Relaxed point defects in Bi4ZnO9 (P2/c)

Each is one defect in a periodic cell, named by the atoms that it adds and removes. Nearby atoms may have rearranged, and its site needn't be the most stable one. Unless it was free, the lattice is the bulk crystal's, which may come from another functional.

Zn in place of one Bi atom (Bi15O36Zn5, charge +1), loosely relaxed in r2SCAN:
56
Lattice="8.0831 -5.6894 0.1033 -8.0831 -5.6894 -0.1033 -1.1333 -5.6894 -8.7783" pbc="T T T"
O 1.539 -14.434 -8.658
O 1.394 -8.784 -8.722
Bi -8.002 -10.286 -8.331
Bi 0.129 -10.37 -8.206
O 4.33 -11.427 -7.879
O -0.794 -12.287 -7.834
O -3.499 -11.596 -7.83
O -0.965 -6.482 -7.776
Bi -5.145 -13.039 -7.453
Bi 2.964 -13.157 -7.421
O -1.197 -14.891 -6.976
O -1.127 -9.268 -6.94
O -6.896 -11.131 -6.715
O 1.306 -11.234 -6.631
Zn -2.81 -10.215 -6.548
Zn 5.242 -10.234 -6.474
O -4.532 -9.263 -6.284
O 3.585 -9.21 -6.135
Bi -0.536 -12.987 -5.661
Bi -0.533 -7.267 -5.684
O -4.768 -6.571 -5.402
O 3.231 -6.525 -5.267
O -2.026 -11.317 -5.06
O -2.017 -5.614 -5.091
Bi -5.887 -10.332 -5.026
Bi 2.287 -10.362 -4.934
O -7.181 -8.792 -4.529
O 0.946 -8.833 -4.463
O -2.09 -8.235 -4.36
O 5.981 -8.257 -4.277
Bi -3.357 -6.663 -3.787
O 0.899 -11.428 -3.688
Bi 4.676 -6.73 -3.73
O 0.842 -5.711 -3.658
O -4.435 -10.479 -3.479
O 3.694 -10.47 -3.33
Bi -0.6 -9.775 -3.121
Bi -0.69 -4.1 -3.039
O -4.676 -7.782 -2.562
O 3.333 -7.817 -2.553
Zn -6.399 -6.839 -2.298
Zn 1.692 -6.794 -2.211
O -2.204 -5.915 -2.194
O 5.656 -5.841 -2.045
O 0.116 -7.899 -1.784
O 0.005 -2.106 -1.822
Zn 3.354 -9.533 -1.598
Bi 4.006 -4.002 -1.316
O -0.295 -10.506 -0.958
O -5.631 -5.479 -1.014
O -0.156 -4.891 -0.983
O 2.609 -5.661 -0.793
Bi -1.169 -6.784 -0.558
Bi 6.826 -6.717 -0.46
O -2.594 -8.323 -0.205
O -2.564 -2.614 -0.142

Zn in place of one Bi atom (Bi15O36Zn5, charge +3), loosely relaxed in r2SCAN:
56
Lattice="8.0831 -5.6894 0.1033 -8.0831 -5.6894 -0.1033 -1.1333 -5.6894 -8.7783" pbc="T T T"
O 1.505 -14.589 -8.672
O 1.364 -8.829 -8.675
O -3.78 -11.19 -8.199
Zn -7.98 -10.307 -8.228
Bi 0.107 -10.406 -8.109
O 4.42 -11.484 -7.998
O -0.846 -6.476 -7.893
O -0.965 -12.329 -7.84
Bi -5.385 -12.726 -7.709
Bi 2.84 -13.095 -7.473
O -1.273 -14.949 -6.952
O -1.211 -9.228 -6.987
Zn -2.875 -10.23 -6.669
O -6.942 -11.172 -6.649
Zn 5.15 -10.262 -6.538
O 0.926 -11.49 -6.361
O 3.368 -9.46 -6.238
O -4.481 -9.18 -6.242
Bi -0.763 -13.231 -5.888
Bi -0.534 -7.291 -5.859
O -2.012 -11.536 -5.366
O 3.282 -6.513 -5.36
O -4.874 -6.629 -5.294
O -2.146 -5.892 -5.259
Bi -5.831 -10.306 -5.088
Bi 2.2 -10.455 -4.877
O -7.374 -8.66 -4.844
O 0.835 -8.858 -4.438
O 6.02 -8.278 -4.192
O -1.834 -8.36 -4.007
Bi -3.377 -6.803 -3.801
Bi 4.698 -6.67 -3.795
O -4.351 -10.489 -3.5
O 1.031 -5.431 -3.468
O 0.947 -11.291 -3.369
O 3.682 -10.529 -3.276
Bi -0.548 -3.933 -2.971
Bi -0.43 -9.64 -2.871
O -4.677 -7.916 -2.615
O 3.461 -7.818 -2.501
O -2.059 -11.404 -2.412
O -2.347 -5.711 -2.217
Zn -6.242 -6.818 -2.085
Zn 1.798 -6.781 -2.112
O 0.072 -7.732 -1.882
O 0.158 -2.139 -1.78
Bi -4.096 -4.069 -1.356
Bi 4.064 -4.047 -1.222
O -0.108 -10.414 -0.927
O -0.165 -4.868 -0.917
O -5.184 -5.815 -0.715
Bi -1.282 -6.678 -0.616
O 2.608 -5.786 -0.568
Bi 6.949 -6.648 -0.534
O -2.706 -2.594 -0.458
O -2.629 -8.173 -0.202

Zn in place of one Bi atom (Bi15O36Zn5, charge -1), loosely relaxed in r2SCAN:
56
Lattice="8.0831 -5.6894 0.1033 -8.0831 -5.6894 -0.1033 -1.1333 -5.6894 -8.7783" pbc="T T T"
O 1.382 -8.778 -8.743
Bi -7.964 -10.321 -8.358
Bi 0.11 -10.33 -8.184
O -3.576 -11.463 -7.922
O 4.387 -11.418 -7.946
O -0.86 -12.24 -7.802
O -0.95 -6.512 -7.785
Bi 2.877 -13.13 -7.492
Bi -5.177 -12.948 -7.532
O -1.178 -14.912 -7.01
O -1.199 -9.202 -6.984
O -6.912 -11.106 -6.669
Zn -2.851 -10.191 -6.562
O 1.168 -11.102 -6.519
Zn 5.221 -10.213 -6.527
O -4.55 -9.232 -6.244
O 3.554 -9.201 -6.151
Bi -0.539 -13.002 -5.697
Bi -0.564 -7.267 -5.687
O -4.779 -6.494 -5.4
O 3.243 -6.511 -5.317
O -2.037 -11.357 -5.126
O -2.032 -5.624 -5.129
Bi -5.859 -10.321 -5.001
Bi 2.302 -10.317 -4.886
O -7.163 -8.79 -4.497
O 0.954 -8.792 -4.399
O -2.106 -8.235 -4.38
O 5.983 -8.287 -4.321
Bi 4.679 -6.756 -3.766
Bi -3.386 -6.67 -3.812
O 0.949 -11.377 -3.592
O 0.869 -5.699 -3.618
O -4.425 -10.537 -3.461
O 3.719 -10.461 -3.273
Bi -0.581 -9.781 -3.082
Bi -0.66 -4.093 -3.038
O -4.656 -7.838 -2.615
O 3.352 -7.824 -2.582
Zn -6.344 -6.859 -2.22
Zn 1.71 -6.832 -2.169
O -2.199 -5.931 -2.225
O 5.775 -5.948 -2.133
O 0.08 -7.885 -1.775
O 0.054 -2.166 -1.797
Zn 3.455 -9.57 -1.535
Bi 4.061 -4.064 -1.27
O -0.223 -10.569 -0.997
O -0.169 -4.872 -0.973
O -5.509 -5.661 -0.853
O 2.57 -5.697 -0.716
Bi -1.195 -6.754 -0.551
Bi 6.835 -6.772 -0.471
O -2.633 -2.625 -0.224
O -2.542 -8.283 -0.099
O 2.533 -8.748 -0.001

Zn in place of one Bi atom (Bi15O36Zn5, charge -3), loosely relaxed in r2SCAN:
56
Lattice="8.0831 -5.6894 0.1033 -8.0831 -5.6894 -0.1033 -1.1333 -5.6894 -8.7783" pbc="T T T"
O 1.483 -14.556 -8.646
Zn -8.018 -10.245 -8.254
Bi 0.09 -10.337 -8.178
O -3.721 -11.263 -8.144
O 4.339 -11.253 -8.077
Bi -5.444 -12.689 -7.752
O -0.959 -12.206 -7.819
O -0.977 -6.481 -7.726
Bi 2.85 -13.053 -7.489
O -1.278 -14.845 -7.041
O -1.183 -9.234 -6.956
O -6.968 -11.1 -6.665
O 1.173 -11.129 -6.559
Zn -2.88 -10.187 -6.607
Zn 5.205 -10.17 -6.568
O -4.56 -9.226 -6.248
O 3.535 -9.253 -6.091
Bi -0.624 -13.206 -5.815
Bi -0.57 -7.218 -5.733
O -4.816 -6.557 -5.441
O 3.228 -6.539 -5.362
O -2.119 -11.474 -5.277
O -2.083 -5.663 -5.176
Bi -5.875 -10.372 -5.051
Bi 2.285 -10.343 -4.898
O -7.14 -8.805 -4.51
O -2.116 -8.288 -4.425
O 0.989 -8.804 -4.344
O 5.988 -8.32 -4.214
Bi -3.404 -6.761 -3.881
Bi 4.669 -6.756 -3.809
O 0.987 -11.391 -3.553
O 0.903 -5.682 -3.553
O -4.431 -10.558 -3.473
O 3.664 -10.6 -3.29
Bi -0.502 -9.801 -2.991
Bi -0.569 -4.016 -3.013
O -4.662 -7.894 -2.652
O 3.414 -7.833 -2.538
O -2.214 -5.973 -2.287
Zn 1.744 -6.88 -2.169
O 5.808 -5.96 -2.163
Zn -6.281 -6.812 -2.146
O 0.077 -7.858 -1.783
O 0.115 -2.158 -1.756
Bi 4.092 -4.118 -1.256
Bi -4.034 -4.123 -1.245
O 0.013 -10.607 -1.012
O -0.198 -4.846 -0.96
O -5.293 -5.853 -0.68
O 2.553 -5.73 -0.693
Bi -1.233 -6.747 -0.587
Bi 6.938 -6.639 -0.441
O -2.653 -8.184 -0.173
O 2.511 -3.111 0.01
O -2.456 -2.525 -0.033

Zn in place of one Bi atom (Bi15O36Zn5, charge -2, atomic moments summing to 0.9 μB), loosely relaxed in r2SCAN:
56
Lattice="8.0831 -5.6894 0.1033 -8.0831 -5.6894 -0.1033 -1.1333 -5.6894 -8.7783" pbc="T T T"
O -3.588 -8.236 -8.8
O 1.383 -8.797 -8.743
O 1.522 -14.581 -8.538
Zn -8.025 -10.307 -8.251
Bi 0.098 -10.35 -8.187
O -3.726 -11.256 -8.15
O 4.319 -11.308 -8.017
O -0.965 -12.214 -7.824
Bi -5.405 -12.711 -7.703
O -0.975 -6.467 -7.729
Bi 2.906 -13.049 -7.437
O -1.248 -14.883 -7.033
O -1.164 -9.246 -6.953
O -6.942 -11.136 -6.67
O 1.2 -11.206 -6.592
Zn -2.872 -10.194 -6.613
Zn 5.21 -10.164 -6.547
O -4.543 -9.203 -6.242
O 3.514 -9.253 -6.125
Bi -0.628 -13.209 -5.818
Bi -0.56 -7.224 -5.726
O -4.817 -6.563 -5.461
O 3.249 -6.532 -5.372
O -2.111 -11.465 -5.263
O -2.092 -5.662 -5.172
Bi -5.874 -10.369 -5.056
Bi 2.26 -10.341 -4.922
O -7.137 -8.795 -4.538
O 0.958 -8.806 -4.395
O -2.114 -8.284 -4.403
O 5.971 -8.327 -4.223
Bi -3.398 -6.755 -3.877
Bi 4.674 -6.752 -3.8
O 0.973 -11.379 -3.571
O 0.896 -5.681 -3.579
O -4.437 -10.551 -3.478
O 3.646 -10.609 -3.318
Bi -0.523 -9.793 -3.007
Bi -0.56 -4.011 -3.024
O -4.67 -7.846 -2.617
O 3.4 -7.845 -2.545
O -2.246 -5.937 -2.269
Zn 1.74 -6.866 -2.186
Zn -6.3 -6.771 -2.157
O 5.787 -5.96 -2.139
O 0.078 -7.852 -1.803
O 0.116 -2.148 -1.764
Bi -3.997 -4.111 -1.288
Bi 4.073 -4.095 -1.261
O -0.022 -10.596 -1.01
O -0.191 -4.847 -0.97
O -5.359 -5.755 -0.672
O 2.558 -5.729 -0.71
Bi -1.229 -6.742 -0.599
Bi 6.938 -6.649 -0.445
O -2.627 -8.193 -0.156

Zn in place of one O atom (Bi16O35Zn5, charge +2), loosely relaxed in r2SCAN:
56
Lattice="8.0831 -5.6894 0.1033 -8.0831 -5.6894 -0.1033 -1.1333 -5.6894 -8.7783" pbc="T T T"
O 1.37 -8.812 -8.682
O -3.701 -8.373 -8.651
O 1.539 -14.595 -8.462
Bi -7.997 -10.414 -8.29
O -3.798 -11.249 -8.141
Bi 0.096 -10.336 -8.105
O 4.328 -11.459 -8.031
Zn 5.162 -9.723 -7.979
O -0.897 -6.626 -7.826
O -1.007 -12.124 -7.615
Bi -5.188 -13.004 -7.497
Bi 2.894 -12.998 -7.195
O -1.275 -14.981 -7.065
O -1.198 -9.218 -6.922
O -6.911 -11.202 -6.644
Zn -2.865 -10.178 -6.521
O 1.224 -10.984 -6.388
O 3.798 -9.107 -6.299
O -4.535 -9.214 -6.123
Bi -0.529 -7.369 -5.669
Zn 5.513 -9.672 -5.473
Bi -0.282 -12.613 -5.399
O 3.348 -6.487 -5.355
O -4.745 -6.489 -5.21
O -2.01 -11.264 -4.969
Bi -5.851 -10.352 -4.994
O -1.999 -5.657 -4.83
Bi 2.376 -10.082 -4.716
O -7.131 -8.799 -4.457
O -2.126 -8.418 -4.477
O 0.696 -8.755 -4.378
O 6.052 -8.257 -4.228
Bi -3.347 -6.969 -3.788
Bi 4.673 -6.76 -3.723
O 0.736 -11.438 -3.62
O 0.946 -5.74 -3.591
O -4.443 -10.59 -3.417
Bi -0.547 -4.137 -3.054
Bi -0.727 -9.803 -3.037
O 3.362 -7.99 -2.652
O -4.738 -7.925 -2.575
Zn -6.419 -6.92 -2.328
Zn 1.737 -6.95 -2.164
O -2.462 -5.95 -2.158
O 5.72 -6.067 -2.042
O 0.02 -2.218 -1.818
O 0.033 -7.813 -1.716
Bi 3.935 -4.187 -1.259
Bi -3.906 -4.117 -1.083
O -5.608 -5.636 -0.975
O -0.223 -4.783 -0.917
O -0.405 -10.503 -0.821
O 2.484 -5.765 -0.674
Bi -1.18 -6.63 -0.529
Bi -1.234 -1.192 -0.534
O -2.532 -8.192 -0.196

Zn in place of one O atom (Bi16O35Zn5, charge +4), loosely relaxed in r2SCAN:
56
Lattice="8.0831 -5.6894 0.1033 -8.0831 -5.6894 -0.1033 -1.1333 -5.6894 -8.7783" pbc="T T T"
O 1.391 -8.684 -8.74
Bi -8.189 -10.412 -8.28
Bi 0.144 -10.234 -8.127
O -0.646 -12.326 -7.884
O -3.513 -11.44 -7.878
O -0.843 -6.626 -7.835
O 4.468 -11.587 -7.682
Bi -5.107 -13.007 -7.441
Bi 2.968 -13.066 -7.27
O -6.57 -10.755 -6.984
O -1.219 -9.193 -6.953
O -1.202 -14.928 -6.875
Zn -2.823 -10.189 -6.493
O 1.047 -11.136 -6.419
Zn 5.17 -10.175 -6.398
O 3.48 -9.233 -6.123
O -4.377 -9.112 -6.031
Bi -0.626 -7.335 -5.704
Bi -0.539 -12.933 -5.601
O -4.901 -6.585 -5.333
O 3.117 -6.581 -5.175
O -2.104 -5.727 -5.154
O -2.034 -11.287 -4.96
Bi -5.835 -10.225 -5.028
Bi 2.238 -10.386 -4.886
O 0.863 -8.879 -4.418
O -7.135 -8.71 -4.421
O -2.023 -8.293 -4.267
O 5.926 -8.251 -4.158
O 0.731 -5.7 -3.967
Bi -3.381 -6.777 -3.852
Bi 4.614 -6.719 -3.659
O 0.863 -11.465 -3.627
O 3.763 -10.516 -3.399
Zn 1.514 -7.371 -3.449
O -4.572 -10.565 -3.345
Bi -0.749 -10.027 -3.116
Bi -0.587 -4.021 -3.051
O -4.663 -7.736 -2.535
O 3.189 -7.842 -2.428
Zn -6.415 -6.919 -2.291
O -2.379 -5.9 -2.087
O 5.689 -5.951 -2.02
O -0.003 -2.158 -1.789
O 0.302 -7.834 -1.695
Bi -3.919 -4.242 -1.467
Bi 4.093 -3.947 -1.239
Zn 1.913 -7.057 -1.001
O -5.758 -5.338 -1.025
O 0.002 -4.923 -1.021
O -0.454 -10.552 -0.891
Bi -1.126 -6.735 -0.505
Bi 6.799 -6.837 -0.401
O 2.874 -5.638 -0.311
O -2.597 -2.688 -0.097
O -2.457 -8.28 -0.034

Zn in place of one O atom (Bi16O35Zn5, charge -2), loosely relaxed in r2SCAN:
56
Lattice="8.0831 -5.6894 0.1033 -8.0831 -5.6894 -0.1033 -1.1333 -5.6894 -8.7783" pbc="T T T"
O -3.558 -8.292 -8.711
Bi 0.016 -15.746 -8.306
Bi 0.166 -10.233 -8.19
O -0.518 -12.36 -7.935
O -3.445 -11.504 -7.783
O 4.42 -11.404 -7.8
O -0.885 -6.313 -7.816
Bi -5.132 -13.025 -7.506
Bi 3.056 -13 -7.264
O -1.121 -9.177 -6.954
O -1.353 -14.698 -6.946
O 1.322 -11.026 -6.657
O -7.026 -10.886 -6.644
Zn -2.758 -10.141 -6.43
Zn 5.225 -10.117 -6.442
O -4.513 -9.257 -6.265
O 3.68 -8.961 -6.172
Bi -0.47 -7.128 -5.751
Bi -0.406 -13.057 -5.6
O -4.753 -6.575 -5.387
O 3.016 -6.566 -5.31
O -1.996 -11.456 -5.074
O -1.987 -5.626 -5.129
Bi -5.834 -10.351 -5.021
Bi 2.267 -10.209 -4.884
O -2.114 -8.292 -4.607
O -7.029 -8.809 -4.287
O 0.6 -8.784 -4.343
O 6.35 -8.326 -4.115
Bi -3.299 -6.79 -3.884
O 0.795 -5.809 -3.759
O 0.674 -11.588 -3.706
Bi 4.592 -7.022 -3.725
O -4.397 -10.557 -3.51
O -4.076 -4.871 -3.43
Bi -0.896 -10.171 -3.265
Zn 1.398 -7.531 -3.131
Bi -0.553 -4.07 -2.985
O -4.66 -7.832 -2.685
Zn -6.402 -6.882 -2.334
O -2.248 -6.081 -2.104
O 2.932 -8.28 -2.011
O 5.686 -6.08 -2.017
O 0.099 -2.238 -1.665
O 0.211 -7.903 -1.563
Bi -3.911 -4.394 -1.393
Bi 4.074 -4.02 -1.382
O -0.281 -10.608 -1.124
O -5.514 -5.686 -0.978
O -0.224 -4.859 -0.833
O 2.637 -5.607 -0.716
Zn 1.915 -7.385 -0.61
Bi -1.123 -6.792 -0.439
Bi 6.89 -6.734 -0.412
O -2.523 -8.281 -0.176
O 2.55 -3.025 -0.039

Zn in place of one O atom (Bi16O35Zn5, charge +3, atomic moments summing to 0.9 μB), loosely relaxed in r2SCAN:
56
Lattice="8.0831 -5.6894 0.1033 -8.0831 -5.6894 -0.1033 -1.1333 -5.6894 -8.7783" pbc="T T T"
O 1.365 -8.804 -8.685
O -3.718 -8.37 -8.673
O 1.545 -14.57 -8.463
Bi -7.992 -10.395 -8.28
O -3.815 -11.236 -8.139
Bi 0.073 -10.319 -8.142
O 4.331 -11.462 -8.021
Zn 5.176 -9.737 -7.976
O -0.902 -6.607 -7.808
O -1.022 -12.119 -7.634
Bi -5.225 -12.932 -7.508
Bi 2.895 -13.022 -7.208
O -1.276 -14.974 -7.036
O -1.201 -9.217 -6.922
O -6.888 -11.185 -6.645
Zn -2.869 -10.18 -6.517
O 1.202 -11.02 -6.443
O 3.765 -9.163 -6.231
O -4.511 -9.167 -6.073
Bi -0.533 -7.362 -5.686
Bi -0.35 -12.673 -5.474
Zn 5.509 -9.722 -5.455
O 3.369 -6.465 -5.371
O -4.753 -6.41 -5.15
O -1.998 -11.276 -4.969
Bi -5.839 -10.339 -4.974
Bi 2.303 -10.13 -4.835
O -1.99 -5.705 -4.84
O -7.136 -8.791 -4.473
O -2.094 -8.437 -4.453
O 0.763 -8.735 -4.378
O 6.048 -8.262 -4.263
Bi -3.331 -6.996 -3.767
Bi 4.674 -6.764 -3.725
O 0.835 -11.402 -3.617
O 0.949 -5.729 -3.585
O -4.435 -10.601 -3.403
Bi -0.537 -4.13 -3.059
Bi -0.686 -9.82 -3.027
O 3.36 -8.02 -2.68
O -4.734 -7.941 -2.572
Zn -6.396 -6.917 -2.3
Zn 1.73 -6.96 -2.174
O -2.476 -5.95 -2.153
O 5.746 -6.063 -2.054
O 0.034 -2.201 -1.82
O 0.014 -7.821 -1.719
Bi 3.932 -4.198 -1.24
Bi -3.914 -4.099 -1.111
O -5.596 -5.643 -0.931
O -0.258 -4.778 -0.92
O -0.408 -10.492 -0.805
O 2.465 -5.764 -0.689
Bi -1.202 -6.634 -0.535
Bi -1.231 -1.192 -0.531
O -2.543 -8.189 -0.122

O in place of one Bi atom (Bi15O37Zn4, charge +1), loosely relaxed in r2SCAN:
56
Lattice="8.0831 -5.6894 0.1033 -8.0831 -5.6894 -0.1033 -1.1333 -5.6894 -8.7783" pbc="T T T"
O 1.591 -8.705 -8.553
O -3.432 -8.323 -8.451
Bi -8.166 -10.345 -8.229
Bi 0.122 -10.242 -8.218
O 4.352 -11.29 -8.052
O -0.725 -12.207 -7.846
O -3.469 -11.544 -7.807
O -0.985 -6.522 -7.755
Bi -5.063 -12.998 -7.502
Bi 2.96 -13.019 -7.438
O -1.318 -14.799 -7.099
O -1.095 -9.205 -6.895
Zn -2.883 -9.996 -6.661
O -7.028 -11.036 -6.635
O 1.258 -11.035 -6.602
Zn 5.164 -10.209 -6.504
O -4.654 -9.208 -6.263
O 3.57 -9.086 -6.145
Bi -0.528 -12.777 -5.638
Bi -0.542 -7.246 -5.617
O -4.74 -6.486 -5.535
O 3.131 -6.489 -5.36
O -2.077 -11.259 -5.135
O -2.04 -5.578 -5.126
Bi -5.905 -10.269 -4.983
Bi 2.286 -10.289 -4.914
O 0.943 -8.789 -4.354
O -2.11 -8.211 -4.367
O -7.151 -8.718 -4.346
O 6.029 -8.198 -4.34
O 0.777 -11.464 -3.854
Bi -3.417 -6.65 -3.828
Bi 4.663 -6.722 -3.794
O 0.796 -5.696 -3.676
O -4.395 -10.478 -3.541
O 3.624 -10.533 -3.345
Bi -0.591 -9.75 -3.083
Bi -0.829 -4.156 -3.059
Zn -6.591 -7.314 -2.928
O -4.736 -7.816 -2.671
O 3.374 -7.73 -2.622
Zn 1.717 -6.841 -2.293
O -2.162 -6.007 -2.245
O 5.756 -5.904 -2.094
O -0.067 -2.253 -1.827
O 0.159 -7.923 -1.696
Bi 4.09 -4.036 -1.34
O 0.063 -10.741 -1.127
O -0.248 -4.809 -0.955
O 2.497 -5.498 -0.876
O -4.466 -4.685 -0.72
Bi 6.833 -6.79 -0.475
Bi -1.12 -6.735 -0.54
O -5.056 -5.874 -0.463
O 2.773 -9.299 -0.22
O -2.563 -8.249 -0.155

O in place of one Bi atom (Bi15O37Zn4, charge +3), loosely relaxed in r2SCAN:
56
Lattice="8.0831 -5.6894 0.1033 -8.0831 -5.6894 -0.1033 -1.1333 -5.6894 -8.7783" pbc="T T T"
O -3.725 -13.908 -8.776
O 1.612 -8.806 -8.46
O -3.799 -11.226 -8.26
Bi 0.063 -10.26 -8.232
O 0.551 -14.259 -8.082
O 4.374 -11.303 -8.12
O -0.254 -15.211 -7.708
Bi -5.253 -12.93 -7.603
O -1.239 -11.912 -7.561
O -1.114 -6.432 -7.603
Bi 2.988 -12.939 -7.519
O -1.376 -14.706 -7.138
O -1.218 -9.156 -6.98
O 1.199 -11.139 -6.659
Zn 5.2 -10.403 -6.562
Zn -2.881 -10.339 -6.591
O -4.639 -9.279 -6.394
O 1.261 -6.383 -6.236
O 3.552 -9.105 -6.149
O -4.304 -11.985 -5.805
Bi -0.656 -7.376 -5.807
Bi -0.353 -12.747 -5.611
O 3.45 -12.046 -5.531
Bi -5.824 -10.424 -5.11
O -1.96 -5.655 -5.105
Bi 2.241 -10.236 -4.995
O -1.839 -11.163 -4.923
O -7.256 -8.915 -4.825
O 0.638 -8.809 -4.66
O -2.026 -8.233 -4.344
O 6.173 -8.148 -4.291
O 0.81 -11.503 -3.988
Bi -3.453 -6.725 -3.886
Bi 4.744 -6.744 -3.777
O -4.375 -10.554 -3.569
O 0.946 -5.659 -3.624
O 3.435 -10.676 -3.254
Bi -0.666 -10.023 -3.125
Bi -0.544 -4.009 -3.124
O 3.318 -7.82 -2.773
O -4.748 -7.876 -2.714
Zn 1.724 -6.842 -2.239
O -2.445 -5.869 -2.161
O 5.816 -5.918 -2.1
Zn -6.305 -6.783 -1.948
O 0.08 -7.838 -1.722
O 0.248 -2.37 -1.711
O 0.313 -11.054 -1.353
Bi 4.081 -4.092 -1.325
Bi -3.887 -4.493 -1.13
O -0.211 -4.87 -0.997
O 2.514 -5.594 -0.79
Bi -1.185 -6.726 -0.554
Bi -1.062 -1.091 -0.579
O -5.07 -6.152 -0.452
O -2.455 -2.589 -0.115

O in place of one Bi atom (Bi15O37Zn4, charge -1), loosely relaxed in r2SCAN:
56
Lattice="8.0831 -5.6894 0.1033 -8.0831 -5.6894 -0.1033 -1.1333 -5.6894 -8.7783" pbc="T T T"
O -3.435 -8.327 -8.452
Bi -0.063 -15.962 -8.167
Bi 0.118 -10.313 -8.213
O 4.36 -11.325 -7.98
O -0.763 -12.26 -7.825
O -3.495 -11.508 -7.85
O -0.944 -6.503 -7.781
Bi -5.153 -12.939 -7.527
Bi 2.959 -13.029 -7.403
O -1.315 -14.795 -6.989
O -1.112 -9.234 -6.918
O -7.077 -11.002 -6.565
O 1.241 -11.047 -6.564
Zn -2.873 -10.057 -6.621
Zn 5.151 -10.168 -6.48
O -4.606 -9.202 -6.197
O 3.522 -9.128 -6.141
Bi -0.543 -7.239 -5.664
Bi -0.561 -12.864 -5.644
O -4.79 -6.524 -5.479
O 3.203 -6.451 -5.347
O -2.048 -5.618 -5.155
O -2.068 -11.296 -5.103
Bi -5.888 -10.302 -4.968
Bi 2.289 -10.287 -4.879
O 0.905 -8.808 -4.356
O -2.125 -8.23 -4.411
O -7.13 -8.733 -4.303
O 5.994 -8.235 -4.335
O 0.817 -11.455 -3.769
Bi 4.625 -6.756 -3.775
Bi -3.418 -6.675 -3.832
O 0.799 -5.705 -3.639
O -4.43 -10.5 -3.465
O 3.701 -10.528 -3.382
Bi -0.634 -9.799 -3.118
Bi -0.819 -4.186 -3.035
Zn -6.566 -7.349 -2.889
O -4.714 -7.829 -2.655
O 3.294 -7.819 -2.715
O -2.151 -6.052 -2.259
Zn 1.696 -6.871 -2.242
O 5.704 -6 -2.077
O -0.086 -2.267 -1.836
O 0.124 -7.958 -1.694
Bi 4.049 -4.087 -1.271
O -0.159 -10.677 -1.088
O -4.808 -4.326 -1.07
O -0.215 -4.887 -0.973
O 2.541 -5.679 -0.777
O -5.21 -5.573 -0.568
Bi -1.167 -6.782 -0.524
Bi 6.839 -6.793 -0.456
O -2.547 -8.284 -0.096
O 2.87 -9.075 -0.002
O 2.514 -3.073 0.009

O in place of one Bi atom (Bi15O37Zn4, charge -3), loosely relaxed in r2SCAN:
56
Lattice="8.0831 -5.6894 0.1033 -8.0831 -5.6894 -0.1033 -1.1333 -5.6894 -8.7783" pbc="T T T"
O -3.328 -8.32 -8.683
Bi 0.156 -10.333 -8.21
Bi 0.006 -15.735 -8.13
O 4.42 -11.225 -8.126
O -3.599 -11.396 -8.011
O -0.881 -6.371 -7.779
Bi -5.237 -12.855 -7.677
O -0.989 -12.082 -7.74
Bi 3.036 -13.127 -7.466
O 1.024 -14.06 -7.371
O -1.488 -14.763 -7.035
O -1.077 -9.19 -6.969
O -6.967 -11.084 -6.654
O 1.226 -11.125 -6.557
Zn -2.772 -10.186 -6.608
Zn 5.092 -10.222 -6.528
O -4.464 -9.218 -6.23
O 3.476 -9.172 -6.181
Bi -0.422 -13.059 -5.813
Bi -0.485 -7.201 -5.689
O -4.726 -6.521 -5.536
O 3.314 -6.428 -5.441
O -2.034 -5.626 -5.219
O -2.009 -11.253 -5.055
Bi -5.831 -10.304 -5.045
Bi 2.317 -10.32 -4.893
O -7.097 -8.765 -4.418
O 0.912 -8.842 -4.409
O -2.035 -8.212 -4.412
O 6.027 -8.28 -4.295
Bi -3.363 -6.676 -3.87
Bi 4.687 -6.769 -3.828
O 0.927 -11.459 -3.699
O 0.831 -5.725 -3.716
O -4.457 -10.569 -3.46
O 3.709 -10.561 -3.368
Bi -0.626 -9.905 -3.2
Bi -0.679 -4.054 -3.053
O -4.613 -7.94 -2.788
O 3.324 -7.792 -2.743
Zn -6.314 -7.019 -2.469
O -2.068 -5.979 -2.352
Zn 1.719 -6.844 -2.285
O 5.796 -6.001 -2.141
O 0.087 -2.181 -1.836
O 0.184 -7.91 -1.611
Bi 4.133 -4.187 -1.268
O -0.078 -10.597 -1.106
O -0.1 -4.864 -1.032
O -5.239 -6.162 -0.892
O 2.58 -5.753 -0.73
O -5.276 -4.76 -0.727
Bi -1.186 -6.711 -0.591
Bi 6.954 -6.707 -0.477
O -2.609 -8.197 -0.225
O 2.57 -3.128 -0.047

O in place of one Bi atom (Bi15O37Zn4, charge -5), loosely relaxed in r2SCAN:
56
Lattice="8.0831 -5.6894 0.1033 -8.0831 -5.6894 -0.1033 -1.1333 -5.6894 -8.7783" pbc="T T T"
O -3.545 -8.182 -8.792
O 1.719 -14.536 -8.669
O 1.41 -8.851 -8.72
O 4.186 -11.134 -8.33
O -1.348 -14.384 -8.197
O -3.714 -11.316 -8.179
Bi 0.053 -10.304 -8.211
Bi -5.427 -12.749 -7.793
Bi 2.856 -13.121 -7.549
O -1.18 -11.864 -7.496
O -1.659 -6.245 -7.344
O -1.187 -9.104 -7.067
O -1.755 -14.43 -6.826
Zn -2.789 -10.267 -6.651
O -6.932 -11.28 -6.637
O 1.193 -11.088 -6.585
Zn 5.213 -10.444 -6.543
O -4.51 -9.285 -6.273
O 3.682 -9.302 -6.025
Bi -0.545 -7.126 -5.707
Bi -0.474 -12.883 -5.589
O -4.496 -6.44 -5.53
O 3.438 -6.528 -5.437
Bi -5.834 -10.433 -5.106
O -1.979 -11.277 -5.049
Bi 2.353 -10.376 -4.945
O -1.871 -5.491 -4.84
O -7.232 -8.961 -4.628
O 1.036 -8.87 -4.386
O -2.086 -8.239 -4.407
O 6.169 -8.171 -4.065
O 0.932 -11.551 -3.808
Bi -3.403 -6.792 -3.758
Bi 4.701 -6.729 -3.779
O 0.913 -5.821 -3.651
O -4.492 -10.601 -3.467
O 3.585 -10.635 -3.217
Bi -0.474 -9.835 -3.062
Bi -0.652 -4.287 -3.128
O -4.844 -7.909 -2.82
O 3.457 -7.836 -2.576
Zn 1.772 -6.932 -2.19
O -2.143 -6.084 -2.207
Zn -6.378 -6.75 -2.098
O 5.799 -5.919 -2.135
O 0.118 -7.927 -1.922
O 0.149 -2.269 -1.539
O 0.26 -10.906 -1.263
Bi -3.893 -4.241 -1.187
Bi 4.125 -4.249 -1.164
O -0.117 -5.077 -1.027
O -5.058 -6.014 -0.754
O 2.511 -5.838 -0.627
Bi -1.122 -6.975 -0.466
O -2.828 -8.186 -0.4
Bi 6.968 -6.623 -0.436
